Relaxed structures: R-3m RbErO2(0001) on P63/mmc BN(0001)

4 cells of RbErO2(0001) on 7 of BN(0001), with [11-20] along [5-4-10]; the film is strained by −3.3% and −3.3% in the plane and +1.7% along its normal. The learned potential PET-MAD placed the film on the substrate, for up to three pairs of terminations. DFT then relaxed up to 6 Å on each side of the interface, with the rest of the substrate held and the rest of the film rigid, and the same atoms of each slab alone.

The interface (42 B, 12 Er, 42 N, 24 O and 12 Rb atoms), relaxed in r2SCAN+rVV10:
132
Lattice="-1.2511 6.5011 0 -5.0046 -4.3341 0 0 0 53.76" pbc="T T F"
B -4.988 -2.889 7.129
N -4.988 -1.444 7.129
N -2.486 -1.444 7.129
B -3.737 -0.722 7.129
B -1.234 -0.722 7.129
N -3.737 0.723 7.129
N -1.235 0.723 7.129
B -4.988 1.445 7.129
B -2.486 1.445 7.129
N -4.988 2.89 7.129
N -2.486 2.89 7.129
B -3.737 3.612 7.129
B -1.234 3.612 7.129
N -1.235 5.057 7.129
N -5.014 -2.898 10.452
B -5.014 -1.454 10.452
B -2.512 -1.454 10.452
N -3.763 -0.732 10.452
N -1.261 -0.731 10.452
B -3.763 0.713 10.452
B -1.261 0.713 10.452
N -5.014 1.436 10.452
N -2.512 1.436 10.452
B -5.014 2.88 10.452
B -2.512 2.88 10.452
N -3.763 3.603 10.452
N -1.261 3.603 10.452
B -1.261 5.047 10.452
B -5.005 -2.889 13.821
N -5.005 -1.445 13.821
N -2.502 -1.445 13.821
B -3.753 -0.722 13.821
B -1.251 -0.722 13.821
N -3.753 0.722 13.821
N -1.251 0.722 13.821
B -5.005 1.445 13.821
B -2.502 1.445 13.821
N -5.005 2.889 13.821
N -2.502 2.889 13.821
B -3.753 3.612 13.821
B -1.251 3.612 13.821
N -1.251 5.056 13.821
N -5.005 -2.889 17.056
B -5.005 -1.445 17.056
B -2.502 -1.445 17.056
N -3.753 -0.722 17.056
N -1.251 -0.722 17.056
B -3.753 0.722 17.056
B -1.251 0.722 17.056
N -5.005 1.445 17.056
N -2.502 1.445 17.056
B -5.005 2.889 17.056
B -2.502 2.889 17.056
N -3.753 3.612 17.056
N -1.251 3.612 17.056
B -1.251 5.056 17.056
B -4.987 -2.866 20.39
N -4.987 -1.422 20.39
N -2.484 -1.422 20.391
B -3.736 -0.699 20.39
B -1.233 -0.7 20.39
N -3.736 0.745 20.391
N -1.233 0.745 20.391
B -4.987 1.468 20.39
B -2.484 1.468 20.39
N -4.987 2.912 20.39
N -2.484 2.912 20.391
B -3.736 3.635 20.39
B -1.233 3.635 20.39
N -1.233 5.079 20.39
N -5.005 -2.828 23.725
B -5.005 -1.385 23.729
B -2.503 -1.384 23.723
N -3.754 -0.662 23.728
N -1.251 -0.662 23.731
B -3.755 0.783 23.726
B -1.25 0.784 23.729
N -5.005 1.506 23.726
N -2.503 1.505 23.733
B -5.006 2.95 23.726
B -2.502 2.95 23.724
N -3.753 3.672 23.727
N -1.252 3.672 23.726
B -1.25 5.117 23.73
Rb -2.552 0.047 27.305
Rb -3.201 3.292 27.306
O -1.872 1.863 29.1
O -2.498 5.113 29.099
O -4.255 -0.281 29.198
O -4.884 2.969 29.201
Er -0.542 0.433 30.235
Er -1.167 3.684 30.23
Er -3.066 -1.737 30.382
Er -3.692 1.513 30.382
O -4.972 -2.104 31.454
O -2.399 0.076 31.507
O -5.597 1.146 31.454
O -3.024 3.327 31.506
Rb -4.307 -0.29 33.587
Rb -1.805 1.877 33.587
Rb -4.933 2.96 33.587
Rb -2.43 5.127 33.587
O -3.056 -1.734 35.702
O -0.554 0.433 35.702
O -3.682 1.516 35.702
O -1.179 3.683 35.702
Er -4.933 -2.096 36.877
Er -2.43 0.071 36.877
Er -5.558 1.155 36.877
Er -3.056 3.322 36.877
O -4.307 -0.29 38.052
O -1.805 1.877 38.052
O -4.933 2.961 38.052
O -2.431 5.128 38.052
Rb -3.056 -1.735 40.166
Rb -0.554 0.432 40.166
Rb -3.682 1.515 40.166
Rb -1.179 3.682 40.166
O -2.464 0.064 42.228
O -3.09 3.315 42.228
O -4.901 -2.09 42.275
O -5.527 1.16 42.275
Er -1.798 1.876 43.404
Er -2.423 5.127 43.404
Er -4.317 -0.293 43.544
Er -4.942 2.957 43.544
O -0.604 0.422 44.598
O -1.23 3.673 44.598
O -2.998 -1.724 44.687
O -3.623 1.526 44.687
Rb -2.317 0.091 46.554
Rb -2.943 3.341 46.554

The strained slab of R-3m RbErO2(0001) alone (12 Er, 24 O and 12 Rb atoms), relaxed in r2SCAN+rVV10:
48
Lattice="-1.2511 6.5011 0 -5.0046 -4.3341 0 0 0 33.6" pbc="T T F"
Rb -2.56 0.046 7.233
Rb -3.196 3.293 7.234
O -1.875 1.865 9.021
O -2.501 5.115 9.02
O -4.261 -0.279 9.121
O -4.888 2.971 9.122
Er -0.546 0.435 10.156
Er -1.171 3.686 10.153
Er -3.07 -1.736 10.305
Er -3.696 1.514 10.305
O -4.975 -2.102 11.375
O -2.402 0.078 11.426
O -5.601 1.148 11.375
O -3.027 3.329 11.425
Rb -4.31 -0.288 13.513
Rb -1.808 1.879 13.513
Rb -4.936 2.963 13.513
Rb -2.433 5.13 13.513
O -3.059 -1.732 15.628
O -0.557 0.435 15.628
O -3.684 1.519 15.628
O -1.182 3.686 15.628
Er -4.936 -2.094 16.803
Er -2.433 0.074 16.803
Er -5.561 1.157 16.803
Er -3.059 3.324 16.803
O -4.31 -0.287 17.978
O -1.808 1.88 17.978
O -4.936 2.963 17.978
O -2.434 5.13 17.978
Rb -3.059 -1.733 20.092
Rb -0.556 0.434 20.092
Rb -3.684 1.518 20.092
Rb -1.182 3.685 20.092
O -4.904 -2.088 22.201
O -2.467 0.067 22.154
O -5.53 1.163 22.201
O -3.092 3.318 22.154
Er -1.801 1.879 23.33
Er -2.426 5.129 23.33
Er -4.32 -0.291 23.47
Er -4.945 2.96 23.47
O -0.607 0.425 24.524
O -1.233 3.675 24.524
O -3.001 -1.722 24.613
O -3.626 1.529 24.613
Rb -2.32 0.093 26.48
Rb -2.946 3.344 26.48
